Relaxed structures: R-3m Sr3V2O8(01-12) on P63mc InN(10-10)

1 cell of Sr3V2O8(01-12) on 2 of InN(10-10), with [2-1-10] along [0001]; the film is strained by +2.6% and −4.9% in the plane and +2.1% along its normal. The learned potential PET-MAD placed the film on the substrate, for up to three pairs of terminations. DFT then relaxed up to 6 Å on each side of the interface, with the rest of the substrate held and the rest of the film rigid, and the same atoms of each slab alone.

The interface (32 In, 32 N, 40 O, 15 Sr and 10 V atoms), relaxed in r2SCAN+rVV10:
129
Lattice="0 5.723 0 -7.0808 0 0 0 0 60.48" pbc="T T F"
N -5.312 3.538 7.124
N -1.771 3.538 7.124
In -5.313 5.551 7.412
In -1.772 5.551 7.412
N -3.542 0.724 8.138
N -0.002 0.724 8.138
In -3.541 2.881 8.055
In 0 2.881 8.055
N -3.541 3.559 10.172
N -0.001 3.559 10.172
In -3.542 5.714 10.24
In -0.001 5.714 10.24
N -5.312 0.715 11.2
N -1.772 0.715 11.2
In -5.311 2.888 11.189
In -1.771 2.888 11.189
In -5.311 0.011 13.245
In -1.77 0.011 13.245
N -5.311 3.566 13.245
N -1.77 3.566 13.245
N -3.54 0.705 14.267
N 0 0.705 14.267
In -3.54 2.872 14.267
In 0 2.872 14.267
In -3.54 0.011 16.311
In 0 0.011 16.311
N -3.54 3.566 16.311
N 0 3.566 16.311
N -5.311 0.705 17.333
N -1.77 0.705 17.333
In -5.311 2.872 17.333
In -1.77 2.872 17.333
In -5.311 0.011 19.377
In -1.77 0.011 19.377
N -5.311 3.566 19.377
N -1.77 3.566 19.377
N -3.54 0.705 20.399
N 0 0.705 20.399
In -3.54 2.872 20.399
In 0 2.872 20.399
In -3.54 0.011 22.443
In 0 0.011 22.443
N -3.54 3.566 22.443
N 0 3.566 22.443
N -5.311 0.705 23.465
N -1.77 0.705 23.465
In -5.311 2.872 23.465
In -1.77 2.872 23.465
In -5.307 0.02 25.501
In -1.78 0.024 25.533
N -5.317 3.58 25.488
N -1.766 3.569 25.525
N -7.068 0.711 26.515
N -3.561 0.703 26.543
In -7.056 2.874 26.515
In -3.566 2.865 26.493
N -3.608 3.581 28.536
In -7.015 0.035 28.58
In -3.619 0.022 28.636
N -7.013 3.584 28.597
In -1.783 2.797 29.273
N -1.77 0.706 29.452
In -5.288 2.768 29.607
N -5.341 0.663 29.774
O -1.992 3.405 31.343
O -4.751 3.395 31.712
Sr -1.433 0.172 31.772
V -3.248 3.143 32.472
O -3.087 1.564 33.155
O -0.038 1.602 33.272
Sr -5.105 0.096 33.408
O -0.14 4.553 33.393
O -3.052 4.377 33.638
V -7 3.051 34.185
O -5.502 3.119 34.949
Sr -1.575 0.29 35.101
O -1.098 2.935 35.419
O -3.955 0.29 35.709
Sr -3.448 3.141 36.096
O -6.627 0.249 36.288
V -5.102 0.268 36.98
O -2.03 1.662 37.657
O -2.04 4.557 37.666
Sr -7.023 3.109 37.793
O -4.915 1.687 37.934
O -4.952 4.583 37.947
V -1.87 0.255 38.622
O -0.375 0.324 39.379
Sr -3.555 3.142 39.539
O -3.032 0.204 39.874
O -5.933 3.163 40.169
Sr -5.406 0.249 40.511
O -1.513 3.088 40.686
V -0.009 3.129 41.428
O -4.028 1.695 42.113
O -4.018 4.523 42.104
Sr -1.93 0.247 42.24
O -6.94 1.722 42.394
O -6.903 4.548 42.382
V -3.858 3.116 43.069
O -2.363 3.185 43.827
Sr -5.543 0.28 43.987
O -5.02 3.066 44.321
O -0.84 0.301 44.616
Sr -0.314 3.111 44.959
O -3.501 0.227 45.134
V -1.997 0.268 45.875
O -6.006 1.662 46.552
O -6.016 4.557 46.561
Sr -3.918 3.109 46.688
O -1.81 1.687 46.83
O -1.847 4.583 46.842
V -5.846 0.255 47.517
O -4.352 0.325 48.269
Sr -0.413 3.111 48.451
O -7.022 0.196 48.754
O -2.77 3.38 49.094
Sr -2.289 0.253 49.388
O -5.403 3.082 49.586
V -3.909 3.224 50.363
O -0.876 1.905 50.818
Sr -5.817 0.551 50.936
O -3.615 1.723 51.134
O -3.778 4.69 51.267
O -0.61 4.731 51.625
V -0.494 3.027 52.113
O -6.059 2.508 52.565
Sr -2.288 0.408 52.719
O -1.587 2.67 53.347

The strained slab of R-3m Sr3V2O8(01-12) alone (40 O, 15 Sr and 10 V atoms), relaxed in r2SCAN+rVV10:
65
Lattice="0 5.723 0 -7.0808 0 0 0 0 35.84" pbc="T T F"
O -2.302 2.674 6.829
Sr -1.576 0.431 7.442
O -4.915 2.553 7.63
V -3.386 3.046 8.07
O -3.253 4.753 8.549
O -0.092 4.705 8.893
O -0.259 1.728 9.049
Sr -5.138 0.563 9.253
O -3.005 1.928 9.365
V -7.048 3.243 9.804
O -5.561 3.112 10.6
Sr -1.582 0.275 10.772
O -1.112 3.409 11.066
O -3.93 0.186 11.416
Sr -3.462 3.133 11.724
O -6.601 0.362 11.901
V -5.107 0.281 12.653
O -2.035 1.675 13.33
O -2.045 4.57 13.339
Sr -7.028 3.122 13.466
O -4.92 1.7 13.608
O -4.956 4.596 13.62
V -1.875 0.268 14.295
O -0.38 0.337 15.052
Sr -3.56 3.155 15.212
O -3.037 0.217 15.547
O -5.938 3.176 15.842
Sr -5.411 0.262 16.184
O -1.518 3.101 16.359
V -0.014 3.142 17.101
O -4.033 1.708 17.786
O -4.023 4.536 17.777
Sr -1.935 0.26 17.913
O -6.945 1.735 18.067
O -6.908 4.561 18.055
V -3.863 3.129 18.742
O -2.368 3.198 19.5
Sr -5.548 0.293 19.66
O -5.025 3.079 19.994
O -0.845 0.314 20.29
Sr -0.319 3.124 20.632
O -3.506 0.24 20.807
V -2.002 0.281 21.548
O -6.011 1.675 22.225
O -6.021 4.57 22.234
Sr -3.923 3.122 22.361
O -1.815 1.7 22.503
O -1.852 4.596 22.515
V -5.851 0.268 23.19
O -4.357 0.338 23.942
Sr -0.417 3.124 24.124
O -7.027 0.209 24.427
O -2.775 3.393 24.767
Sr -2.294 0.266 25.061
O -5.408 3.095 25.259
V -3.914 3.237 26.036
O -0.881 1.918 26.491
Sr -5.822 0.564 26.609
O -3.62 1.736 26.807
O -3.782 4.703 26.94
O -0.615 4.744 27.297
V -0.499 3.04 27.786
O -6.063 2.521 28.238
Sr -2.292 0.421 28.392
O -1.592 2.683 29.02
